Relaxed surfaces of La21Te8As16 (P-3m1)

Miller indices refer to the conventional cell with roughly a = 8.7 Å, c = 22.0 Å. A slab's termination, or an adsorbate's site, needn't be the most stable one. Unless it was free, the lattice is the bulk crystal's, which may come from another functional.

A (11-21) slab (80 As, 105 La and 40 Te atoms), relaxed in r2SCAN+rVV10 with the first 65 atoms held:
225
Lattice="15.296 0 0 7.648 22.2012 0 0 0 38.7018" pbc="T T F"
As 5.099 10.627 16.471
As 12.743 10.632 16.473
Te 8.935 21.84 16.516
Te 16.583 21.848 16.475
La 10.197 12.373 16.826
La 17.843 12.375 16.826
La 6.361 1.515 16.854
La 14.009 1.507 16.895
As 3.816 3.279 17.246
As 11.464 3.284 17.221
As 7.633 14.089 17.174
As 15.296 14.072 17.171
La 20.395 15.85 17.531
La 12.722 15.86 17.534
La 8.922 4.995 17.583
La 16.57 4.996 17.58
As 6.372 6.739 17.933
As 14.02 6.738 17.938
Te 10.197 17.664 17.9
Te 17.87 17.728 17.913
La 3.824 8.466 18.286
La 11.472 8.466 18.286
La 15.296 19.567 18.286
As 8.924 10.194 18.634
As 16.572 10.193 18.639
Te 12.723 21.405 18.659
Te 20.395 21.469 18.672
La 2.549 1.082 19.04
La 10.222 1.072 19.038
La 6.374 11.936 18.992
La 14.022 11.937 18.988
As 19.128 13.653 19.325
As 15.311 2.843 19.397
As 7.648 2.86 19.401
As 11.48 13.648 19.351
La 5.101 4.557 19.745
La 12.747 4.559 19.746
La 8.935 15.425 19.677
La 16.583 15.417 19.718
As 2.549 6.305 20.1
As 10.201 6.3 20.099
Te 6.361 17.293 20.056
Te 14.009 17.285 20.097
La 7.648 8.027 20.449
La 15.296 8.027 20.449
As 12.747 9.748 20.799
As 5.095 9.754 20.8
Te 8.935 20.97 20.802
Te 16.583 20.962 20.843
La 6.361 0.629 21.222
La 14.009 0.637 21.181
La 10.195 11.497 21.154
La 17.845 11.495 21.153
As 3.816 2.406 21.548
As 7.648 13.194 21.498
As 15.281 13.211 21.502
As 11.464 2.401 21.574
La 8.922 4.118 21.907
La 16.57 4.117 21.911
La 12.747 14.971 21.859
La 20.37 14.982 21.861
Te 10.222 16.85 22.24
Te 17.845 16.786 22.227
As 6.372 5.86 22.265
As 14.02 5.861 22.26
Te 1.763 3.986 7.316
Te 8.638 1.469 7.685
La 13.799 3.84 8.296
La 6.224 3.224 8.36
As 3.737 5.14 8.597
As 11.288 5.2 8.733
As 7.421 15.903 8.707
Te 17.684 19.162 8.69
La 20.425 17.529 9.021
La 16.434 6.793 9.15
La 8.793 6.795 9.172
As 14.001 8.412 9.44
As 6.28 8.438 9.461
Te 12.94 1.292 9.615
La 15.463 21.214 9.609
Te 4.986 0.91 9.901
La 3.813 10.203 9.878
La 11.489 10.17 9.875
As 9.067 11.787 10.135
As 16.621 11.896 10.146
La 10.189 2.838 10.212
La 2.449 2.9 10.406
La 6.575 13.725 10.366
La 14.106 13.646 10.543
As 7.555 4.55 10.638
As 19.243 15.463 10.734
As 15.221 4.659 10.803
As 11.65 15.225 10.828
La 9.086 16.935 10.849
Te 13.96 18.762 10.811
La 16.751 17.257 11.067
La 5.051 6.337 11.159
La 12.665 6.377 11.181
Te 6.569 19.027 11.299
As 17.832 8.048 11.46
As 10.137 8.054 11.484
La 7.62 9.818 11.813
La 15.301 9.801 11.823
Te 8.945 0.505 12.091
Te 1.25 0.554 12.089
As 5.086 11.52 12.143
As 12.78 11.49 12.16
La 13.942 2.394 12.495
La 10.241 13.238 12.524
La 17.901 13.303 12.456
La 6.317 2.32 12.585
As 7.716 14.971 12.825
As 15.343 15.009 12.808
As 3.764 4.112 12.861
As 11.397 4.091 12.901
La 12.808 16.806 13.067
La 20.447 16.757 13.203
La 8.889 5.844 13.307
La 16.526 5.876 13.335
Te 10.214 18.585 13.424
Te 17.89 18.599 13.537
As 6.344 7.565 13.647
As 13.997 7.612 13.692
La 7.687 20.406 13.928
La 3.818 9.369 14.025
La 11.459 9.352 14.04
Te 5.082 0.128 14.336
Te 12.741 0.075 14.29
As 8.918 11.05 14.381
As 16.587 11.074 14.362
La 2.55 1.93 14.711
La 10.195 1.929 14.688
La 6.401 12.848 14.674
La 14.051 12.85 14.708
As 7.639 3.679 15.03
As 15.274 3.708 15.044
As 11.521 14.535 15.034
As 19.162 14.554 15.044
La 16.616 16.335 15.337
La 5.083 5.424 15.422
La 12.732 5.42 15.417
La 9 16.31 15.366
Te 14.034 18.167 15.719
As 2.55 7.164 15.775
As 10.177 7.156 15.758
Te 6.41 18.177 15.778
La 7.636 8.91 16.127
La 15.296 8.924 16.127
La 3.829 7.599 22.586
La 11.472 7.606 22.575
La 7.629 18.658 22.556
As 8.925 9.324 22.97
As 16.581 9.328 22.984
Te 20.365 20.532 23.096
Te 12.774 20.62 23.136
La 2.575 0.174 23.33
La 6.38 11.093 23.298
La 14.038 11.094 23.298
La 10.142 0.182 23.372
As 7.637 1.935 23.722
As 11.523 12.813 23.692
As 19.14 12.823 23.729
As 15.262 1.934 23.757
La 5.098 3.683 23.997
La 12.727 3.715 23.992
La 16.611 14.585 24.016
La 8.968 14.571 24.063
As 2.543 5.401 24.392
As 10.215 5.47 24.364
Te 6.379 16.435 24.447
Te 13.989 16.426 24.44
La 7.663 7.182 24.689
La 15.31 7.171 24.688
As 5.127 8.874 25.054
As 12.784 8.894 25.069
Te 8.824 20.065 25.251
La 17.9 10.648 25.428
La 10.22 10.652 25.395
La 21.604 22.063 25.556
Te 16.792 20.177 25.706
La 14.026 21.953 25.661
As 7.676 12.397 25.813
As 11.403 1.595 25.855
As 3.752 1.429 25.998
As 15.384 12.365 25.953
La 1.264 3.271 26.198
La 8.883 3.35 26.171
La 5.146 14.156 26.244
La 12.743 14.087 26.322
As 6.344 5.001 26.578
As 14.05 4.984 26.576
Te 10.223 15.899 26.668
Te 17.801 16.008 26.739
La 3.842 6.712 26.903
La 11.511 6.711 26.936
La 15.015 17.72 26.998
As 9.002 8.398 27.288
As 16.592 8.5 27.337
La 13.949 10.146 27.497
La 6.502 10.124 27.564
La 10.148 21.446 27.568
As 11.451 11.832 27.921
As 19.278 11.831 27.895
Te 12.804 19.904 27.885
La 17.659 22.136 27.898
As 7.538 1.352 27.985
As 15.301 1.15 28.127
La 5.003 2.907 28.212
La 12.665 2.918 28.209
La 8.926 13.594 28.305
La 16.684 13.606 28.411
As 10.242 4.537 28.597
As 2.505 4.581 28.573
Te 20.904 21.854 28.83
La 7.721 6.286 28.87
La 15.327 6.337 28.863
Te 14.182 15.407 28.912
Te 6.265 15.268 29.062
As 5.272 7.972 29.278
As 12.906 8.059 29.286
La 18.215 9.626 29.583
La 10.363 9.801 29.592
As 7.855 11.36 30.001
La 5.333 12.752 30.445
Te 17.521 12.203 31.277

A (10-10) slab (32 As, 42 La and 16 Te atoms), relaxed in r2SCAN+rVV10:
90
Lattice="8.8312 0 0 0 21.7577 0 0 0 30.951" pbc="T T F"
Te 8.805 17.348 7.874
As 6.702 5.431 7.959
As 6.636 15.934 8.049
La 2.232 10.647 8.163
Te 4.25 19.684 8.991
La 8.685 3.871 9.132
La 4.615 3.958 9.098
As 4.268 9.148 9.27
As 0.182 9.178 9.274
La 4.643 14.4 9.387
La 8.755 14.454 9.508
Te 2.273 1.962 9.954
La 6.648 7.449 10.13
Te 6.634 1.838 10.19
As 2.284 12.728 10.293
La 6.547 17.957 10.335
La 2.146 17.935 10.485
La 2.217 7.46 10.598
As 6.641 12.767 10.593
La 4.352 21.712 11.445
As 8.827 5.545 11.554
As 4.435 5.558 11.567
La 4.474 10.879 11.722
La 8.808 10.883 11.73
As 4.37 16.255 11.655
As 8.808 16.264 11.837
La 2.174 3.735 12.8
Te 6.625 19.926 12.83
La 6.644 3.771 12.888
As 6.639 9.083 12.899
Te 2.12 19.923 12.861
As 2.213 9.129 13.022
La 2.213 14.451 13.047
La 6.615 14.469 13.126
Te 4.401 1.795 14.055
Te 8.829 1.882 14.098
La 4.444 7.308 14.155
La 8.806 7.311 14.16
As 0.02 12.69 14.247
As 4.393 12.69 14.254
La 4.414 18.076 14.323
La 8.783 18.063 14.319
As 2.2 5.465 15.375
As 6.607 5.484 15.433
La 2.209 10.9 15.497
La 6.625 10.857 15.454
As 2.191 16.273 15.518
As 6.616 16.292 15.576
La 4.367 3.694 16.632
La 8.829 3.682 16.628
As 4.436 9.067 16.704
As 8.809 9.067 16.697
La 0.028 14.45 16.796
La 4.39 14.447 16.791
Te 4.414 19.876 16.853
Te 8.816 19.963 16.896
La 2.199 7.289 17.825
La 6.629 7.307 17.904
As 6.629 12.629 17.929
Te 2.21 1.832 18.121
Te 6.536 1.835 18.09
As 2.223 12.675 18.052
La 2.229 17.987 18.063
La 6.59 18.023 18.151
As 4.392 5.494 19.114
La 0.059 10.879 19.229
La 4.393 10.874 19.221
As 8.786 5.503 19.296
As 0.019 16.2 19.384
As 4.411 16.213 19.397
La 8.767 0.046 19.506
As 2.225 8.991 20.358
La 6.632 14.298 20.353
La 6.562 3.823 20.466
La 2.131 3.801 20.616
As 6.699 9.029 20.658
La 2.233 14.309 20.821
Te 2.218 19.92 20.762
Te 6.688 19.796 20.997
La 4.339 7.304 21.443
La 0.228 7.358 21.564
As 4.598 12.58 21.677
As 8.684 12.61 21.681
La 4.27 17.886 21.819
La 0.199 17.8 21.853
Te 8.666 2.073 21.96
La 6.648 11.111 22.788
As 2.221 5.824 22.902
As 2.286 16.327 22.992
Te 4.389 4.41 23.077
